Relaxed structures: Pna21 ZnSiN2(100) on I41/amd CaCrO4(110)

2 cells of ZnSiN2(100) on 2 of CaCrO4(110), with [010] along [001]; the film is strained by +1.7% and +0.2% in the plane and −0.3% along its normal. The learned potential PET-MAD placed the film on the substrate, for up to three pairs of terminations. DFT then relaxed up to 6 Å on each side of the interface, with the rest of the substrate held and the rest of the film rigid, and the same atoms of each slab alone.

The interface (16 Ca, 16 Cr, 56 N, 64 O, 28 Si and 28 Zn atoms), relaxed in r2SCAN+rVV10:
208
Lattice="3.2694 5.3339 0 -8.7021 5.3339 0 0 0 51.2" pbc="T T F"
O -1.219 1.315 6.577
O -1.49 4.009 6.567
O -3.935 6.649 6.577
O -4.206 9.343 6.567
Cr -1.36 2.664 7.468
Cr -4.076 7.998 7.468
Ca -5.714 5.333 7.645
Ca 0.272 5.333 7.645
O -2.719 2.35 8.38
O -0.013 2.98 8.394
O -5.435 7.684 8.38
O -2.729 8.314 8.394
O -4.035 4.981 9.173
O 1.951 4.981 9.173
O -7.394 5.69 9.164
O -1.408 5.69 9.164
Ca -4.352 2.667 10.044
Ca 1.634 2.667 10.044
Cr -2.718 5.334 10.082
Cr 3.268 5.334 10.082
O -0.249 1.328 11
O -2.462 4.003 10.996
O -2.965 6.662 11
O -5.178 9.337 10.996
O -5.447 4.006 11.688
O 0.539 4.006 11.688
O -5.971 6.66 11.685
O 0.014 6.66 11.685
Ca -1.358 2.667 12.609
Cr -5.709 5.334 12.609
Cr 0.277 5.334 12.609
Ca -4.074 8.001 12.609
O -7.026 4.957 13.535
O -1.041 4.957 13.535
O -4.392 5.711 13.535
O 1.593 5.711 13.535
O 0.318 2.29 14.235
O -3.034 3.044 14.235
O -2.399 7.624 14.235
O -5.75 8.378 14.235
Ca 0 0 15.161
Cr -4.351 2.667 15.161
Cr 1.635 2.667 15.161
Ca -2.716 5.334 15.161
O -4.613 4.011 16.087
O 1.373 4.011 16.087
O -6.806 6.656 16.087
O -0.82 6.656 16.087
O -1.096 1.322 16.787
O -1.62 4.011 16.787
O -3.813 6.656 16.787
O -4.336 9.345 16.787
Cr -1.358 2.667 17.712
Ca -5.709 5.334 17.712
Ca 0.277 5.334 17.712
Cr -4.074 8.001 17.712
O -2.675 2.29 18.638
O -0.041 3.044 18.638
O -5.391 7.624 18.638
O -2.758 8.378 18.638
O -4.033 4.957 19.338
O 1.952 4.957 19.338
O -7.385 5.711 19.338
O -1.399 5.711 19.338
Cr 0 0 20.264
Ca -4.351 2.667 20.264
Ca 1.635 2.667 20.264
Cr -2.716 5.334 20.264
O -0.252 1.341 21.162
O -2.466 4.004 21.174
O -2.981 6.663 21.199
O -5.172 9.341 21.205
O 0.529 4.046 21.757
O 0.059 6.721 21.832
O -5.518 3.989 21.945
O -6.014 6.655 22.008
Ca -1.332 2.672 22.747
Cr 0.309 5.359 22.718
Ca -4.103 7.971 22.819
Cr -5.714 5.308 22.897
O -1.037 4.993 23.616
O 1.602 5.688 23.623
O -4.315 5.647 23.696
O -6.973 4.923 23.899
O 0.536 2.679 24.186
O -3.061 3.103 24.312
O -2.508 7.918 24.831
O -5.624 7.666 24.909
Ca -2.549 5.41 25.179
Cr 1.537 2.607 25.426
Cr -4.212 2.728 25.407
O -0.666 6.599 26.027
Ca -4.5 9.601 26.047
O 1.686 4.063 26.159
O -3.989 4.13 26.52
O 0.791 1.478 26.57
N -4.346 8.136 27.92
Si 0.014 1.596 28.132
N -0.078 5.414 28.122
N -1.527 2.313 28.175
Si -4.426 4.251 28.163
Zn 1.518 4.345 28.177
N -5.944 5.014 28.177
Zn -2.807 7.029 28.312
Zn -5.692 6.931 28.749
N -5.451 10.61 28.669
Zn -1.385 4.188 28.821
Si 0.315 6.911 28.821
N -1.115 7.971 28.765
Si -4.039 9.545 28.869
N 1.183 2.521 29.023
N -3.202 5.178 28.991
N 0.636 6.558 30.54
Zn 2.455 5.595 30.631
N -3.723 9.21 30.557
Si 0.835 2.924 30.693
Si -3.529 5.587 30.692
Zn -1.883 8.258 30.679
N -0.569 3.972 30.787
N -4.92 6.644 30.766
N 2.25 3.698 31.35
N -2.106 6.352 31.342
Si -0.516 5.586 31.43
Si -4.878 8.244 31.441
Zn -2.146 2.933 31.5
Zn -6.503 5.611 31.494
N 0.52 1.468 31.616
N -3.828 4.137 31.621
N -0.017 5.467 33.11
N -4.368 8.134 33.11
Zn 1.651 4.248 33.234
Zn -2.7 6.915 33.234
Si 0.011 1.583 33.29
Si -4.34 4.25 33.29
N -1.571 2.361 33.381
N -5.922 5.028 33.381
N 3.234 5.31 33.955
Si 0.29 6.918 34.046
N -1.117 7.977 33.955
Si -4.061 9.585 34.046
Zn -1.343 4.248 34.104
Zn -5.694 6.915 34.104
N 1.161 2.517 34.227
N -3.19 5.184 34.227
N 0.62 6.518 35.716
N -3.731 9.185 35.716
Zn 2.466 5.582 35.839
Zn -1.885 8.249 35.839
Si 0.831 2.919 35.897
Si -3.52 5.586 35.897
N -0.577 3.976 35.986
N -4.928 6.643 35.986
N 2.24 3.695 36.561
N -2.111 6.362 36.561
Zn -2.16 2.915 36.709
Zn -6.511 5.582 36.709
Si -0.53 5.583 36.653
Si -4.881 8.25 36.653
N 0.522 1.468 36.831
N -3.829 4.135 36.831
N -0.017 5.467 38.321
N -4.368 8.134 38.321
Zn 1.651 4.248 38.445
Zn -2.7 6.915 38.445
Si 0.011 1.583 38.501
Si -4.34 4.25 38.501
N -1.571 2.361 38.592
N -5.922 5.028 38.592
N 3.234 5.31 39.166
N -1.117 7.977 39.166
Zn -1.343 4.248 39.315
Zn -5.694 6.915 39.315
Si 0.29 6.918 39.258
Si -4.061 9.585 39.258
N 1.161 2.517 39.438
N -3.19 5.184 39.438
N 0.629 6.519 40.935
N -3.722 9.186 40.935
Si 0.847 2.907 41.117
Si -3.504 5.574 41.117
Zn 2.471 5.572 41.067
Zn -1.879 8.239 41.067
N -0.569 3.967 41.196
N -4.92 6.634 41.196
Zn -2.169 2.958 41.839
N 2.256 3.687 41.751
Zn -6.52 5.625 41.839
Si -0.544 5.575 41.827
N -2.095 6.353 41.751
Si -4.895 8.242 41.827
N 0.491 1.462 42.03
N -3.86 4.129 42.03
N 0.004 5.45 43.53
N -4.347 8.117 43.53
Si 0.09 1.629 43.782
Zn 1.637 4.234 43.814
Si -4.261 4.296 43.782
Zn -2.714 6.901 43.814
N -1.525 2.392 43.872
N -5.876 5.059 43.872
Si 0.226 7.043 44.073
Si -4.125 9.71 44.073
N 3.244 5.305 44.3
N -1.108 7.972 44.3
Zn -1.496 4.335 44.385
Zn -5.848 7.002 44.385
N 1.207 2.551 44.617
N -3.144 5.218 44.617

The strained slab of Pna21 ZnSiN2(100) alone (56 N, 28 Si and 28 Zn atoms), relaxed in r2SCAN+rVV10:
112
Lattice="3.2694 5.3339 0 -8.7021 5.3339 0 0 0 30.24" pbc="T T F"
N -0.016 5.402 6.775
N -4.367 8.069 6.775
Zn 1.526 4.336 7.009
Zn -2.825 7.003 7.009
N -1.545 2.339 7.08
N -5.896 5.006 7.08
Si -0.11 1.575 7.304
Si -4.461 4.242 7.304
N -1.107 7.915 7.519
N -5.458 10.582 7.519
Zn -1.323 4.255 7.579
Si 0.299 6.82 7.603
Zn -5.674 6.922 7.579
Si -4.051 9.487 7.603
N 1.2 2.496 7.863
N -3.151 5.163 7.863
N 0.626 6.544 9.36
N -3.725 9.211 9.36
Si 0.842 2.931 9.563
N -0.553 3.962 9.638
Si -3.509 5.598 9.563
Zn 2.431 5.571 9.553
N -4.904 6.629 9.638
Zn -1.92 8.238 9.553
N -2.085 6.352 10.196
N -6.436 9.019 10.196
Zn -2.142 2.918 10.321
Zn -6.493 5.585 10.321
Si -0.5 5.572 10.274
Si -4.851 8.239 10.274
N 0.531 1.46 10.457
N -3.82 4.127 10.457
N -0.006 5.465 11.955
N -4.357 8.132 11.955
Si 0.023 1.581 12.134
Si -4.329 4.247 12.134
Zn 1.663 4.246 12.079
Zn -2.688 6.912 12.079
N -1.559 2.358 12.226
N -5.91 5.025 12.226
N 3.245 5.308 12.8
N -1.106 7.975 12.8
Zn -1.332 4.245 12.949
Zn -5.683 6.912 12.949
Si 0.301 6.916 12.891
Si -4.05 9.583 12.891
N 1.172 2.515 13.072
N -3.179 5.182 13.072
N 0.632 6.515 14.561
N -3.72 9.182 14.561
Si 0.842 2.917 14.741
Si -3.509 5.584 14.741
Zn 2.477 5.58 14.683
Zn -1.874 8.247 14.683
N -0.566 3.974 14.831
N -4.917 6.641 14.831
N 2.251 3.693 15.406
N -2.1 6.36 15.406
Si -0.519 5.581 15.497
Si -4.87 8.248 15.497
Zn -2.149 2.913 15.554
Zn -6.5 5.58 15.554
N 0.533 1.466 15.676
N -3.818 4.133 15.676
N -0.006 5.465 17.166
N -4.357 8.132 17.166
Si 0.023 1.581 17.346
Si -4.329 4.247 17.346
Zn 1.663 4.246 17.29
Zn -2.688 6.912 17.29
N -1.559 2.358 17.437
N -5.91 5.025 17.437
N 3.245 5.308 18.011
N -1.106 7.975 18.011
Si 0.301 6.916 18.102
Si -4.05 9.583 18.102
Zn -1.332 4.245 18.16
Zn -5.683 6.912 18.16
N 1.172 2.515 18.283
N -3.179 5.182 18.283
N 0.641 6.517 19.779
N -3.71 9.184 19.779
Zn 2.483 5.57 19.911
Zn -1.868 8.237 19.911
Si 0.858 2.905 19.962
N -0.558 3.965 20.04
Si -3.493 5.572 19.962
N -4.909 6.632 20.04
N -2.084 6.351 20.595
N -6.435 9.018 20.595
Zn -2.158 2.956 20.683
Zn -6.509 5.623 20.683
Si -0.533 5.573 20.671
Si -4.884 8.24 20.671
N 0.502 1.46 20.875
N -3.849 4.127 20.875
N 0.015 5.448 22.374
N -4.336 8.115 22.374
Si 0.101 1.627 22.626
Si -4.25 4.294 22.626
N -1.514 2.39 22.716
Zn 1.649 4.232 22.659
N -5.865 5.057 22.716
Zn -2.702 6.899 22.659
Si 0.237 7.04 22.918
Si -4.114 9.707 22.918
N -1.096 7.97 23.144
N -5.447 10.637 23.144
Zn -1.485 4.332 23.23
Zn -5.836 6.999 23.23
N 1.218 2.549 23.461
N -3.133 5.216 23.461
